Relaxed structures from a DFT study of gaseous BBrI2; name: bromodiiodoborane

They can include metastable forms and fragments. An ion may have rearranged or come apart. Learned potentials proposed many of the starting structures.

The neutral form of BBrI2 (1 B, 1 Br and 2 I atoms, singlet), relaxed in ωB97X-D3(BJ):
4
pbc="F F F"
B 0.011 0.031 -0.04
Br 0.404 1.145 -1.515
I 1.467 -0.313 1.432
I -1.881 -0.863 0.122

The cation of BBrI2 (1 B, 1 Br and 2 I atoms, charge +1, doublet), relaxed in ωB97X-D3(BJ):
4
pbc="F F F"
B 0.033 0.187 -0.165
Br 0.274 1.542 -1.361
I 1.221 -0.514 1.437
I -1.528 -1.215 0.089

The anion of BBrI2 (1 B, 1 Br and 2 I atoms, charge -1, doublet), relaxed in ωB97X-D3(BJ):
4
pbc="F F F"
B -0.121 0.398 0.128
Br 0.506 0.851 -1.704
I 1.499 -0.319 1.443
I -1.884 -0.93 0.133
